Crystal record: NaK2OCl (P4/mbm)

NaK2OCl was built from RbK2OCl (P4/mbm; itself a constructed crystal) by replacing Rb by Na.

Method
Our DFT code relaxed the cell in PBEsol, with our DFT code's soft PAW datasets, plane waves to 420 eV, Gaussian smearing of 0.02 eV. That geometry also served for the hybrid HSE06 (our DFT code) and the hybrid DSH (VASP). A copy was also relaxed with the machine-learned potential SevenNet-l3i5.

Computing times, on virtual CPUs of a shared AMD EPYC server
Method | k-points | One run
PBEsol (our DFT code) | 4×4×5 | 21 s on 1 CPU
r2SCAN (our DFT code) | 4×4×5 | 18 s on 1 CPU
v2-sregTM (VASP) | 4×4×5 | not given
DSH (VASP) | 2×2×3 | not given
HSE06 (our DFT code) | 2×2×3 | 32 s on 1 CPU
SevenNet-l3i5 | n/a | under 1 s on 1 CPU
One run is the wall time to compute the 10-atom cell from scratch, at fixed geometry with those k-points, plus any analysis of its bands, orbitals and charges, which differs between methods. One run of DSH (VASP) leaves out the run for its permittivity.

The cell's proportions changed by 31% as it relaxed. A machine-learned potential finds that this structure, once disturbed, distorts and gains at least 8 meV per atom. DSH is the doubly screened hybrid on PBE, with full exact exchange at short range, a share 1/ε∞ at long range, and a range that follows from the valence electrons' density. By the cell's electronic permittivity in r2SCAN, 1/ε∞ is 38.5%.

Structure
The crystal is tetragonal, P4/mbm (No. 127), with a = 7.359 Å, c = 4.392 Å. Its sites are O 2b (0, 0, 1/2); Cl 2d (0, 1/2, 0); K 4h (0.264, 0.236, 1/2); Na 2a (0, 0, 0). K has 4 Cl at 3.29 to 3.52 and 2 O at 2.61 Å.

Properties
Property | Method and value
Band gap (eV) | PBEsol gives 1.37, HSE06 gives 2.70, DSH gives 4.94
Formation energy (eV/atom) | PBEsol gives −1.443, SevenNet-l3i5 gives −1.447
Volume per atom (Å³) | PBEsol gives 23.79, SevenNet-l3i5 gives 25.10
Bulk modulus (GPa) | PBEsol gives 25, SevenNet-l3i5 gives 22
Harmonic-mean electron mass (m_e) | PBEsol gives 0.391
Mean electronic permittivity | PBEsol gives 2.85
Shear modulus (GPa) | PBEsol gives 16, SevenNet-l3i5 gives 14

In PBEsol the gap is direct; the valence edge is mainly O p; the conduction edge is mainly K s and Na s.

Stability
At 0 K, PBEsol finds it unstable, with imaginary vibration at the zone centre (down to 26i cm⁻¹). r2SCAN in our DFT code relaxes the crystal into a higher symmetry, or very nearly so.